Relaxed structures from a DFT study of the midpoint of the slip by 1/2[1-11] on (110) in a random bcc W0.833Ti0.167 alloy

They can include metastable forms and reference structures, such as a clean host or a free molecule. Learned potentials proposed many of the starting structures, and made any amorphous part.

The alloy (Ti12W60), relaxed in r2SCAN with the slip held at 50% of its length:
72
Lattice="7.3084 -5.1678 0 1.8271 10.3356 0 -1.3703 0 13.6131" pbc="T T T"
W 6.842 3.904 1.239
W 2.266 9.024 1.238
Ti 6.883 -3.873 1.251
W 3.181 -1.284 1.279
W 5.935 -1.276 1.251
W 2.331 1.297 1.262
W 5.003 1.297 1.276
Ti 7.766 1.284 1.257
W 1.365 3.856 1.272
W 4.123 3.883 1.261
W 3.214 6.458 1.264
W 5.907 6.466 1.27
W 5.03 -2.566 3.489
Ti 1.383 0.008 3.496
W 4.124 -0.006 3.518
W 6.843 -0.001 3.516
W 0.456 2.594 3.521
W 3.193 2.569 3.521
W 5.943 2.582 3.49
W 2.287 5.173 3.499
W 5.002 5.161 3.509
Ti 7.74 5.19 3.517
W 4.12 7.742 3.521
W 1.37 7.755 3.52
W 6.878 -3.891 5.745
W 3.178 -1.276 5.731
W 7.772 1.276 5.733
W 1.375 3.893 5.74
W 4.107 3.888 5.746
W 3.195 6.464 5.749
Ti 5.942 6.465 5.73
W 2.281 9.039 5.748
W 5.925 -1.317 5.751
W 2.287 1.296 5.76
W 5.035 1.296 5.757
Ti 6.844 3.845 5.751
W 5.023 -2.563 7.981
W 1.387 -0.017 7.987
W 4.103 0.001 7.988
Ti 6.847 0.011 7.973
Ti 0.461 2.572 7.977
W 3.196 2.581 7.975
W 5.936 2.585 8
W 5.023 5.149 7.967
W 2.287 5.168 7.994
W 7.756 5.19 7.995
W 4.13 7.745 7.982
W 1.362 7.754 7.956
W 3.193 -1.287 10.231
W 5.939 -1.306 10.209
W -0.444 1.282 10.215
W 2.273 1.296 10.205
W 5.012 1.286 10.204
W 1.366 3.879 10.213
W 4.119 3.877 10.225
W 6.848 3.881 10.226
Ti 0.448 6.472 10.234
W 3.203 6.46 10.215
Ti 5.932 6.457 10.215
W 2.289 9.031 10.204
W 2.238 5.171 12.437
W 7.799 5.177 12.434
W 5.013 -2.592 12.48
W 1.37 0.002 12.464
W 4.121 0.02 12.454
W 6.87 -0.034 12.497
W 0.457 2.573 12.462
W 3.176 2.59 12.468
Ti 5.953 2.57 12.474
Ti 5.005 5.167 12.488
W 1.403 7.76 12.482
W 4.121 7.758 12.463

The alloy (Ti12W60), relaxed in r2SCAN with the slip held at 50% of its length:
72
Lattice="7.3084 -5.1678 0 1.8271 10.3356 0 0.4568 -1.292 13.6073" pbc="T T T"
W 5.475 -3.862 1.115
W 1.814 -1.33 1.09
W 4.579 -1.294 1.086
W 7.317 -1.253 1.067
Ti 0.925 1.295 1.1
W 3.661 1.279 1.099
W 6.378 1.295 1.123
W 2.748 3.841 1.094
W 5.487 3.865 1.082
W 8.208 3.942 1.101
Ti 1.818 6.464 1.1
W 4.579 6.458 1.117
W 6.838 -3.829 3.501
Ti 3.197 -1.289 3.471
W 5.956 -1.292 3.487
W 2.278 1.322 3.509
W 5.011 1.278 3.526
W 7.762 1.302 3.495
W 1.369 3.881 3.5
W 4.12 3.874 3.503
W 6.839 3.87 3.501
W 3.212 6.425 3.522
W 5.956 6.428 3.546
Ti 2.26 9.062 3.493
W 5.002 -2.56 5.74
W 1.389 -0.021 5.748
W 2.298 5.153 5.747
W 7.748 -2.604 5.762
W 4.104 0.002 5.753
W 6.865 -0.001 5.765
W 3.192 2.605 5.754
W 5.933 2.593 5.76
Ti 8.688 2.554 5.758
W 5.023 5.166 5.76
Ti 7.769 5.171 5.76
W 4.113 7.753 5.758
W 6.848 -3.852 7.985
W 3.208 -1.305 7.994
W 5.925 -1.291 7.992
Ti 2.288 1.281 7.979
W 5.026 1.287 7.979
W 7.764 1.289 8.001
Ti 1.37 3.888 7.975
W 4.114 3.875 8.006
W 6.851 3.853 7.974
W 3.192 6.461 7.969
W 5.953 6.456 7.994
W 2.279 9.067 8.004
W 5.018 -2.578 10.238
W 7.764 -2.597 10.221
W 1.381 -0.007 10.229
W 4.101 -0.001 10.215
W 6.84 -0.01 10.199
W 3.201 2.583 10.219
W 5.944 2.58 10.232
W 8.678 2.594 10.228
W 5.03 5.163 10.229
Ti 7.763 5.174 10.219
W 4.107 7.739 10.222
Ti 2.276 5.182 10.253
W 5.94 -1.279 12.447
W 2.293 1.298 12.448
W 5.935 6.47 12.446
W 2.282 9.043 12.441
W 6.854 -3.891 12.474
W 3.193 -1.285 12.471
W 5.024 1.293 12.454
Ti 7.789 1.26 12.451
W 1.37 3.852 12.464
W 4.09 3.89 12.457
Ti 6.839 3.879 12.472
W 3.224 6.464 12.478

The alloy (Ti12W60), relaxed in r2SCAN with the slip held at 50% of its length:
72
Lattice="7.3084 -5.1678 0 1.8271 10.3356 0 -0.4568 1.292 13.6104" pbc="T T T"
W 4.558 -1.288 1.096
W 7.312 -1.265 1.066
Ti 0.924 1.297 1.09
W 3.667 1.296 1.086
W 6.373 1.285 1.101
W 2.741 3.864 1.091
W 5.481 3.868 1.099
W 8.218 3.922 1.091
Ti 1.82 6.468 1.076
W 4.593 6.45 1.09
W 7.311 6.457 1.103
W 3.644 9.017 1.091
W 6.406 -2.572 3.316
Ti 2.751 0 3.339
W 5.504 -0.016 3.338
W 1.819 2.629 3.343
W 4.561 2.576 3.34
W 7.323 2.601 3.32
W 0.919 5.176 3.346
W 3.629 5.184 3.327
W 2.751 7.728 3.337
W 5.486 7.725 3.339
W 6.351 5.176 3.363
Ti 1.817 10.329 3.385
Ti 5.013 -2.55 5.733
W 4.112 0.045 5.737
W 0.463 2.562 5.731
Ti 7.764 5.131 5.741
W 1.379 7.709 5.742
W 4.097 7.768 5.742
W 1.384 -0.002 5.752
W 6.846 -0.023 5.763
W 3.195 2.578 5.761
W 5.963 2.591 5.755
W 2.28 5.169 5.767
W 5.012 5.168 5.762
W 6.843 -3.854 7.998
W 3.211 -1.296 7.996
W 5.933 -1.275 7.986
W 2.29 1.283 8.002
W 5.008 1.298 8.002
Ti 7.762 1.3 7.995
Ti 1.378 3.858 8.01
W 4.121 3.875 7.998
W 6.858 3.876 8.014
W 5.94 6.443 7.972
W 3.197 6.461 8.02
W 2.276 9.041 7.983
Ti 5.021 -2.579 10.211
W 1.365 -0.014 10.225
W 4.102 0.007 10.241
W 6.848 -0.013 10.232
W 0.466 2.575 10.24
W 3.19 2.582 10.23
W 5.927 2.575 10.212
W 2.29 5.165 10.23
W 5.034 5.165 10.238
W 7.761 5.182 10.235
W 4.119 7.747 10.233
Ti 1.364 7.766 10.256
W 6.852 -3.88 12.447
W 3.199 -1.282 12.455
W 5.933 -1.309 12.485
W 2.283 1.297 12.484
W 5.028 1.302 12.459
W 7.763 1.264 12.468
W 1.377 3.884 12.457
W 4.106 3.878 12.472
Ti 6.869 3.852 12.48
W 3.18 6.473 12.465
Ti 5.928 6.46 12.481
W 2.315 9.056 12.478

The alloy (Ti12W60), relaxed in r2SCAN with the slip held at 50% of its length:
72
Lattice="7.3084 -5.1678 0 1.8271 10.3356 0 1.3703 0 13.6108" pbc="T T T"
W 4.555 -1.287 1.102
W 7.315 -1.273 1.088
Ti 0.934 1.3 1.092
W 3.675 1.297 1.09
W 6.375 1.284 1.118
W 2.744 3.863 1.107
W 5.485 3.875 1.107
W 8.213 3.91 1.094
Ti 1.818 6.467 1.101
W 4.585 6.461 1.094
W 7.307 6.46 1.113
W 3.637 9.017 1.095
W 6.401 -2.583 3.315
Ti 2.756 0.009 3.314
W 5.505 -0.006 3.332
W 8.217 -0.006 3.344
W 1.825 2.594 3.339
W 4.563 2.582 3.337
W 7.318 2.592 3.328
W 3.649 5.186 3.318
W 6.364 5.167 3.349
Ti 9.101 5.161 3.345
W 5.492 7.748 3.342
W 2.743 7.756 3.349
W 4.564 -1.283 5.566
W 7.319 -1.307 5.585
W 0.984 1.268 5.588
W 3.685 1.282 5.591
W 6.399 1.308 5.586
W 2.735 3.864 5.563
W 5.422 3.891 5.588
Ti 8.208 3.856 5.623
W 1.819 6.452 5.592
W 4.522 6.456 5.586
Ti 7.308 6.476 5.583
W 3.679 9.049 5.581
W 5.023 -2.572 7.998
W 7.715 -2.568 7.977
W 1.349 0.015 8.024
W 4.107 -0.011 7.997
W 6.814 0 8.006
Ti 3.204 2.569 7.979
W 5.977 2.593 7.996
W 8.696 2.568 7.999
Ti 2.284 5.158 7.966
W 5.078 5.169 8.014
W 7.773 5.178 7.974
W 4.106 7.743 7.975
Ti 6.846 -3.861 10.23
W 3.189 -1.304 10.239
W 5.927 -1.282 10.249
W 8.686 -1.295 10.245
W 2.289 1.298 10.249
W 5.013 1.291 10.241
W 7.753 1.278 10.223
W 4.121 3.864 10.233
W 9.584 3.889 10.239
W 5.946 6.448 10.246
Ti 3.191 6.462 10.246
W 6.867 3.867 10.254
W 5.021 -2.575 12.464
W 7.759 -2.595 12.494
W 1.367 -0.001 12.454
W 4.109 0.005 12.487
W 6.858 0.008 12.469
W 3.207 2.593 12.466
W 5.937 2.584 12.482
Ti 8.702 2.559 12.478
W 2.285 5.14 12.475
W 5.005 5.177 12.477
Ti 7.752 5.168 12.48
W 4.139 7.764 12.478

The alloy (Ti12W60), relaxed in r2SCAN with the slip held at 50% of its length:
72
Lattice="7.3084 -5.1678 0 1.8271 10.3356 0 -1.3703 0 13.6101" pbc="T T T"
W 5.478 -3.872 1.12
W 1.813 -1.321 1.104
W 4.552 -1.288 1.108
W 7.316 -1.271 1.101
Ti 0.933 1.298 1.097
W 3.673 1.298 1.098
W 6.374 1.284 1.121
W 2.743 3.865 1.117
W 5.485 3.873 1.111
W 8.217 3.91 1.097
Ti 1.817 6.465 1.098
W 4.585 6.46 1.101
W 6.393 -2.568 3.32
Ti 2.749 0.011 3.327
W 5.492 -0.003 3.34
W 4.56 2.573 3.347
W 7.322 2.58 3.328
W 3.654 5.177 3.333
W 6.373 5.158 3.348
W 3.662 -2.59 3.354
Ti -0.024 0.013 3.365
W 1.827 2.599 3.357
W 0.91 5.162 3.354
W 2.745 7.752 3.36
Ti 5.481 -3.87 5.566
W 1.823 -1.291 5.579
W 4.546 -1.277 5.56
W 7.296 -1.308 5.587
W 0.938 1.287 5.582
W 3.654 1.296 5.59
W 6.41 1.289 5.582
Ti 8.221 3.848 5.6
W 2.746 3.889 5.577
W 5.475 3.881 5.567
W 1.839 6.437 5.581
W 4.562 6.463 5.585
W 3.656 -2.592 7.808
W 6.356 -2.561 7.835
W -0.014 0.025 7.835
W 2.748 -0.016 7.84
W 5.446 -0.005 7.824
Ti 1.835 2.566 7.836
W 4.603 2.584 7.808
W 7.306 2.597 7.832
W 3.69 5.152 7.833
W 6.413 5.171 7.823
W 2.727 7.746 7.818
Ti 0.918 5.174 7.853
W 3.198 -1.296 10.243
W 5.965 -1.287 10.25
W -0.415 1.297 10.242
W 2.287 1.271 10.248
W 4.988 1.287 10.218
W 1.374 3.858 10.227
W 4.101 3.872 10.243
W 6.838 3.901 10.224
W 3.187 6.442 10.241
Ti 0.43 6.482 10.235
Ti 5.94 6.474 10.221
W 2.286 9.025 10.239
W 5.028 -2.609 12.503
W 1.367 0.001 12.494
W 4.122 0.004 12.478
W 6.854 -0.024 12.475
W 0.461 2.593 12.479
W 3.187 2.59 12.492
Ti 5.955 2.562 12.488
W 2.263 5.186 12.487
Ti 5.014 5.178 12.487
W 7.763 5.159 12.468
W 1.396 7.758 12.483
W 4.115 7.763 12.472

The alloy (Ti12W60), relaxed in r2SCAN with the slip held at 50% of its length:
72
Lattice="7.3084 -5.1678 0 1.8271 10.3356 0 0.4568 -1.292 13.6135" pbc="T T T"
W 5.477 -3.874 1.126
W 1.807 -1.313 1.119
W 4.554 -1.287 1.118
W 7.315 -1.275 1.118
Ti 0.93 1.299 1.109
W 3.68 1.297 1.106
W 6.385 1.279 1.128
W 2.741 3.864 1.13
W 5.485 3.877 1.11
W 8.212 3.911 1.102
Ti 1.819 6.463 1.113
W 4.582 6.461 1.104
W 6.394 -2.57 3.329
Ti 2.75 0.009 3.324
W 5.497 -0.003 3.348
W 7.32 2.584 3.329
W 3.656 5.176 3.34
Ti 7.279 -5.154 3.363
W 3.661 -2.592 3.365
W 8.218 -0.005 3.364
W 1.831 2.598 3.362
W 4.563 2.572 3.355
W 6.368 5.161 3.355
W 2.743 7.753 3.368
Ti 5.479 -3.869 5.583
W 1.827 -1.297 5.592
W 4.548 -1.277 5.573
W 7.296 -1.315 5.59
W 0.935 1.277 5.588
W 3.657 1.293 5.596
W 6.407 1.294 5.595
Ti 8.217 3.846 5.61
W 2.748 3.893 5.582
W 5.475 3.887 5.585
W 1.835 6.447 5.579
W 4.565 6.463 5.6
W 7.297 -5.135 7.834
W 3.671 -2.59 7.825
W 6.386 -2.566 7.822
W 2.751 -0.015 7.822
W 5.47 -0.007 7.824
Ti 8.222 0.021 7.813
Ti 1.832 2.575 7.802
W 4.574 2.572 7.815
W 7.306 2.582 7.84
W 6.4 5.146 7.817
W 3.662 5.168 7.842
W 2.728 7.754 7.807
W 3.634 1.296 10.043
Ti 5.484 -3.876 10.073
W 1.828 -1.304 10.055
W 4.554 -1.264 10.083
W 7.316 -1.303 10.057
W 0.917 1.288 10.083
W 6.372 1.288 10.074
W 2.738 3.859 10.062
W 5.488 3.873 10.078
W 8.237 3.873 10.076
Ti 1.824 6.471 10.099
W 4.575 6.455 10.083
W 6.85 -3.901 12.496
W 3.192 -1.295 12.504
W 5.953 -1.283 12.47
W 2.296 1.293 12.477
W 5.018 1.294 12.481
Ti 7.776 1.265 12.491
W 1.376 3.827 12.469
W 4.087 3.9 12.485
Ti 6.836 3.904 12.477
W 3.224 6.449 12.466
W 5.938 6.501 12.484
W 2.287 9.041 12.46

The alloy (Ti12W60), relaxed in r2SCAN with the slip held at 50% of its length:
72
Lattice="7.309 -5.1682 0 1.8272 10.3365 0 -1.3704 0 13.609" pbc="T T T"
W 3.226 -1.303 1.244
W 1.37 3.9 1.223
Ti 6.816 -3.886 1.255
W 5.944 -1.306 1.281
Ti 2.314 1.305 1.266
W 5.064 1.297 1.258
W 7.753 1.29 1.295
W 4.097 3.875 1.283
W 6.858 3.896 1.262
W 5.889 6.445 1.265
W 3.202 6.484 1.259
W 2.297 9.044 1.267
W 5.015 -2.577 3.503
W 1.386 -0.019 3.507
W 4.111 0.015 3.499
W 6.841 0.019 3.524
Ti 0.476 2.589 3.501
W 3.228 2.57 3.528
W 5.946 2.586 3.527
Ti 2.277 5.152 3.523
W 5.031 5.166 3.505
W 7.751 5.188 3.524
W 4.112 7.739 3.521
W 1.374 7.762 3.508
W 6.876 -3.88 5.747
W 5.95 -1.307 5.731
W 2.277 1.317 5.73
W 7.775 1.29 5.736
W 4.116 3.889 5.732
W 6.855 3.852 5.737
W 3.201 6.479 5.748
W 2.262 9.051 5.738
Ti 3.19 -1.275 5.754
W 5.021 1.277 5.766
W 1.376 3.881 5.775
Ti 5.956 6.445 5.755
W 5.01 -2.563 7.988
Ti 1.393 -0.011 7.975
W 4.135 -0.002 7.993
W 6.847 0.001 7.985
W 0.44 2.588 7.981
W 3.187 2.562 7.988
W 5.944 2.585 7.963
W 2.278 5.155 7.964
W 5 5.156 8.012
Ti 7.749 5.187 7.952
W 4.121 7.73 7.97
W 1.383 7.751 8.004
W 3.164 -1.289 10.227
W 5.935 -1.299 10.213
W -0.444 1.278 10.224
W 2.282 1.295 10.214
W 5.018 1.302 10.213
W 1.389 3.884 10.215
W 4.111 3.868 10.211
Ti 6.845 3.865 10.217
W 0.445 6.44 10.204
Ti 3.197 6.464 10.212
W 5.956 6.464 10.204
W 2.27 9.054 10.214
W 6.85 0.009 12.437
W 5.034 5.158 12.431
W 1.374 7.758 12.424
W 5.018 -2.586 12.458
Ti 1.369 0.024 12.476
W 4.132 -0.01 12.479
W 0.404 2.609 12.463
Ti 3.187 2.577 12.459
W 5.97 2.567 12.488
W 2.283 5.177 12.491
W 7.738 5.153 12.485
W 4.113 7.741 12.48

The alloy (Ti12W60), relaxed in r2SCAN with the slip held at 50% of its length:
72
Lattice="7.309 -5.1682 0 1.8272 10.3365 0 0.4568 -1.2921 13.6113" pbc="T T T"
W 5.463 -3.878 1.104
W 1.844 -1.332 1.119
W 4.564 -1.312 1.061
W 7.29 -1.27 1.102
Ti 0.887 1.3 1.1
Ti 3.687 1.297 1.14
W 6.412 1.311 1.083
W 2.732 3.921 1.08
W 5.48 3.865 1.117
W 8.24 3.891 1.069
W 1.827 6.457 1.111
W 4.577 6.454 1.097
W 6.821 -3.859 3.499
W 3.219 -1.316 3.51
W 5.939 -1.298 3.502
Ti 2.287 1.3 3.498
W 5.073 1.258 3.508
W 7.78 1.287 3.54
W 1.366 3.903 3.5
Ti 4.103 3.871 3.515
W 6.859 3.865 3.479
W 5.933 6.441 3.527
W 3.197 6.499 3.515
W 2.28 9.071 3.515
W 7.782 -2.603 5.736
W 1.398 -0.005 5.747
W 4.107 0.029 5.739
W 5.94 2.607 5.745
W 2.291 5.166 5.748
Ti 5.014 -2.562 5.773
W 6.848 -0.013 5.774
W 3.204 2.587 5.77
W 8.679 2.561 5.757
Ti 7.79 5.14 5.771
W 5.025 5.186 5.755
W 4.087 7.761 5.756
W 6.844 -3.857 7.99
Ti 3.222 -1.301 7.979
W 5.966 -1.294 7.994
W 2.268 1.295 7.987
W 5.015 1.274 7.997
W 7.771 1.297 7.975
W 1.366 3.874 7.992
W 4.1 3.866 7.97
W 6.826 3.865 8.02
W 5.948 6.433 7.972
W 3.208 6.457 8.015
Ti 2.264 9.062 7.96
W 5 -2.585 10.231
W 7.761 -2.591 10.215
W 1.387 -0.018 10.239
W 4.113 0.002 10.211
W 6.848 0.011 10.225
W 3.204 2.592 10.229
W 5.935 2.589 10.219
Ti 8.677 2.577 10.243
W 2.266 5.15 10.219
Ti 5.02 5.171 10.228
W 7.783 5.175 10.213
W 4.101 7.749 10.214
Ti 5.006 1.281 12.448
W 1.362 3.877 12.449
W 6.844 3.874 12.433
W 3.207 6.461 12.436
W 6.862 -3.883 12.455
Ti 3.201 -1.277 12.461
W 5.953 -1.308 12.461
W 2.259 1.317 12.46
W 7.765 1.284 12.476
W 4.1 3.889 12.471
W 5.949 6.45 12.463
W 2.273 9.044 12.477

The alloy (Ti12W60), relaxed in r2SCAN with the slip held at 50% of its length:
72
Lattice="7.309 -5.1682 0 1.8272 10.3365 0 -0.4568 1.2921 13.6096" pbc="T T T"
W 4.57 -1.301 1.074
W 7.309 -1.284 1.117
Ti 0.907 1.281 1.082
Ti 3.676 1.302 1.137
W 6.41 1.298 1.07
W 2.738 3.891 1.066
W 5.472 3.881 1.113
W 8.225 3.888 1.074
W 1.824 6.453 1.11
W 4.569 6.472 1.086
W 7.293 6.471 1.099
W 3.665 9.026 1.113
W 6.412 -2.579 3.341
W 5.472 -0.003 3.334
Ti 1.861 2.593 3.332
W 7.316 2.58 3.334
Ti 3.645 5.172 3.344
W 6.405 5.18 3.334
W 2.717 7.785 3.333
W 1.822 10.353 3.335
W 2.747 -0.047 3.358
W 4.611 2.54 3.377
W 0.901 5.209 3.357
W 5.466 7.744 3.359
W 1.341 0.013 5.74
W 6.847 -0.011 5.737
W 0.48 2.593 5.72
W 3.197 2.636 5.749
W 7.78 5.118 5.745
W 5.053 5.179 5.737
W 4.116 7.758 5.745
Ti 5.054 -2.634 5.757
Ti 4.083 0.039 5.757
W 5.933 2.583 5.778
W 2.297 5.173 5.767
W 1.366 7.742 5.754
Ti 6.829 -3.867 7.968
W 3.213 -1.317 7.974
W 5.928 -1.273 7.989
Ti 2.299 1.286 7.992
W 5.044 1.291 8.001
W 7.765 1.288 8.004
W 1.35 3.885 8
W 4.093 3.864 8.014
W 6.857 3.878 7.983
W 3.196 6.454 7.982
W 5.921 6.451 8.026
W 2.302 9.032 8.029
W 5.04 -2.576 10.218
W 1.359 -0.004 10.219
W 4.086 -0.002 10.237
W 6.844 -0.005 10.224
W 0.466 2.568 10.241
W 3.2 2.585 10.217
W 5.936 2.593 10.234
W 2.292 5.176 10.244
W 5.025 5.174 10.223
Ti 7.761 5.161 10.248
W 1.355 7.733 10.226
Ti 4.111 7.754 10.234
W 2.287 9.049 12.449
W 6.833 -3.876 12.474
W 3.204 -1.296 12.475
W 5.946 -1.295 12.471
Ti 2.276 1.297 12.467
W 5.039 1.274 12.472
W 7.758 1.291 12.456
W 1.356 3.902 12.464
Ti 4.109 3.871 12.452
W 6.855 3.863 12.48
W 3.187 6.472 12.482
W 5.931 6.459 12.454

The alloy (Ti12W60), relaxed in r2SCAN with the slip held at 50% of its length:
72
Lattice="7.309 -5.1682 0 1.8272 10.3365 0 1.3704 0 13.6149" pbc="T T T"
W 4.568 -1.294 1.087
W 7.31 -1.289 1.121
Ti 0.894 1.272 1.079
Ti 3.668 1.301 1.146
W 6.41 1.294 1.084
W 2.742 3.891 1.063
W 5.477 3.882 1.127
W 8.229 3.885 1.089
W 1.822 6.454 1.113
W 4.58 6.48 1.09
W 7.301 6.469 1.106
W 3.659 9.033 1.118
W 6.39 -2.579 3.335
W 5.481 0.007 3.336
W 8.208 0.015 3.333
Ti 1.867 2.592 3.325
W 7.307 2.58 3.333
Ti 3.642 5.167 3.32
W 6.407 5.169 3.327
W 9.12 5.177 3.348
W 2.732 7.763 3.323
W 2.752 -0.022 3.354
W 4.601 2.582 3.352
W 5.486 7.74 3.351
Ti 4.573 -1.285 5.618
W 7.351 -1.312 5.554
W 0.949 1.304 5.589
W 3.639 1.322 5.579
W 6.386 1.267 5.604
W 2.745 3.902 5.615
W 5.472 3.896 5.553
W 8.233 3.855 5.584
Ti 7.324 6.434 5.606
W 1.833 6.455 5.557
W 4.547 6.479 5.581
W 3.63 9.04 5.576
W 5.02 -2.608 7.968
W 7.742 -2.574 7.993
Ti 1.342 0.004 7.966
Ti 4.151 0.026 7.983
W 6.884 -0.01 7.991
W 3.177 2.592 7.996
W 5.933 2.564 7.999
W 8.686 2.586 7.976
W 7.721 5.147 8.031
W 2.288 5.172 8.024
W 5.027 5.152 7.969
W 4.134 7.754 8.009
W 6.863 -3.863 10.224
W 3.19 -1.291 10.216
W 8.672 -1.295 10.237
W 2.294 1.268 10.248
W 5.034 1.287 10.222
W 6.847 3.878 10.234
W 3.183 6.438 10.24
W 5.916 -1.292 10.251
W 7.765 1.307 10.256
W 4.122 3.877 10.265
Ti 9.588 3.878 10.253
Ti 5.928 6.462 10.253
W 5.032 -2.586 12.485
W 7.773 -2.587 12.479
W 1.351 0 12.478
Ti 4.099 0.003 12.473
W 6.866 -0.018 12.487
W 3.182 2.607 12.47
Ti 5.941 2.574 12.456
W 8.678 2.576 12.492
W 2.276 5.169 12.468
W 5.017 5.177 12.494
W 7.762 5.166 12.464
W 4.112 7.76 12.46

The alloy (Ti12W60), relaxed in r2SCAN with the slip held at 50% of its length:
72
Lattice="7.309 -5.1682 0 1.8272 10.3365 0 -1.3704 0 13.612" pbc="T T T"
W 5.474 -3.87 1.107
W 1.83 -1.307 1.124
W 4.568 -1.294 1.089
W 7.309 -1.289 1.127
Ti 0.899 1.274 1.079
Ti 3.665 1.304 1.146
W 6.407 1.296 1.097
W 2.739 3.892 1.073
W 5.478 3.885 1.135
W 8.231 3.884 1.103
W 1.824 6.454 1.126
W 4.579 6.478 1.099
W 6.392 -2.574 3.339
W 5.485 0.01 3.337
Ti 1.852 2.595 3.342
Ti 3.644 5.163 3.35
W 6.401 5.167 3.333
W 2.741 7.762 3.338
W 3.658 -2.601 3.353
W -0.014 0.012 3.356
W 2.75 -0.024 3.359
W 4.596 2.575 3.365
W 7.315 2.584 3.351
W 0.902 5.185 3.351
Ti 5.498 -3.888 5.59
W 1.806 -1.285 5.58
Ti 4.566 -1.274 5.595
W 7.333 -1.31 5.56
W 0.935 1.288 5.594
W 3.649 1.308 5.561
W 6.394 1.276 5.595
W 2.743 3.879 5.609
W 5.482 3.893 5.556
W 8.224 3.855 5.57
W 1.835 6.464 5.571
W 4.563 6.48 5.579
W 3.665 -2.598 7.829
W 6.363 -2.568 7.843
Ti -0.051 0.02 7.811
Ti 2.782 -0.018 7.82
W 5.539 0.014 7.83
W 4.559 2.546 7.825
W 1.823 2.584 7.832
W 7.325 2.597 7.82
W 6.336 5.145 7.837
W 0.918 5.166 7.832
W 3.668 5.152 7.81
W 2.733 7.762 7.85
W 5.929 -1.29 10.23
W 2.278 1.293 10.199
W 4.085 3.873 10.213
Ti 6.855 3.875 10.242
W 0.427 6.443 10.225
Ti 3.193 6.445 10.236
W 5.966 6.475 10.215
W 2.314 9.045 10.202
W 3.175 -1.297 10.259
W -0.449 1.277 10.254
W 5.013 1.305 10.258
W 1.377 3.884 10.276
W 5.037 -2.588 12.483
Ti 1.358 0.006 12.488
W 4.124 -0.011 12.497
W 6.837 0.002 12.479
W 0.446 2.601 12.48
Ti 3.201 2.582 12.48
W 5.94 2.58 12.498
W 2.275 5.183 12.498
W 5.025 5.163 12.469
W 7.747 5.161 12.481
W 4.115 7.748 12.484
W 1.365 7.753 12.468

The alloy (Ti12W60), relaxed in r2SCAN with the slip held at 50% of its length:
72
Lattice="7.309 -5.1682 0 1.8272 10.3365 0 0.4568 -1.2921 13.6078" pbc="T T T"
W 5.475 -3.874 1.117
W 1.84 -1.304 1.132
W 4.574 -1.29 1.1
W 7.312 -1.287 1.147
Ti 0.902 1.274 1.098
Ti 3.663 1.306 1.145
W 6.407 1.294 1.104
W 2.736 3.89 1.087
W 5.469 3.879 1.139
W 8.227 3.884 1.114
W 1.822 6.455 1.136
W 4.579 6.478 1.111
W 6.39 -2.573 3.35
W 5.481 0.015 3.343
W 6.401 5.168 3.341
W 2.744 7.759 3.344
W 7.296 -5.16 3.361
W 3.661 -2.604 3.357
W 2.751 -0.025 3.364
W 8.211 0.019 3.365
Ti 1.848 2.597 3.351
W 4.597 2.576 3.375
W 7.313 2.582 3.359
Ti 3.646 5.163 3.354
Ti 5.499 -3.894 5.605
W 1.806 -1.287 5.581
Ti 4.559 -1.275 5.607
W 7.32 -1.307 5.575
W 0.934 1.29 5.593
W 3.647 1.317 5.574
W 6.394 1.274 5.608
W 8.226 3.85 5.577
W 2.745 3.883 5.618
W 5.489 3.892 5.57
W 1.836 6.46 5.58
W 4.572 6.482 5.589
Ti 7.287 -5.153 7.807
W 3.659 -2.613 7.81
W 6.375 -2.555 7.832
Ti 2.756 -0.015 7.809
W 5.5 0.003 7.832
W 8.221 -0.002 7.828
W 1.813 2.589 7.819
W 4.566 2.564 7.82
W 7.32 2.592 7.808
W 3.656 5.153 7.805
W 2.753 7.743 7.846
W 6.373 5.161 7.858
W 5.492 -3.843 10.07
W 1.812 -1.252 10.081
W 4.535 -1.289 10.07
W 7.307 -1.285 10.072
W 0.908 1.291 10.059
W 3.646 1.302 10.083
W 6.411 1.287 10.054
W 5.484 3.834 10.068
W 2.751 3.874 10.054
Ti 8.222 3.859 10.073
W 1.83 6.424 10.075
Ti 4.559 6.452 10.076
W 2.276 9.029 12.448
W 6.885 -3.896 12.502
Ti 3.196 -1.296 12.483
W 5.943 -1.346 12.479
W 2.272 1.334 12.47
Ti 5.024 1.303 12.461
W 7.759 1.291 12.475
W 1.366 3.888 12.476
W 4.087 3.923 12.483
W 6.824 3.887 12.478
W 5.955 6.423 12.467
W 3.193 6.471 12.486
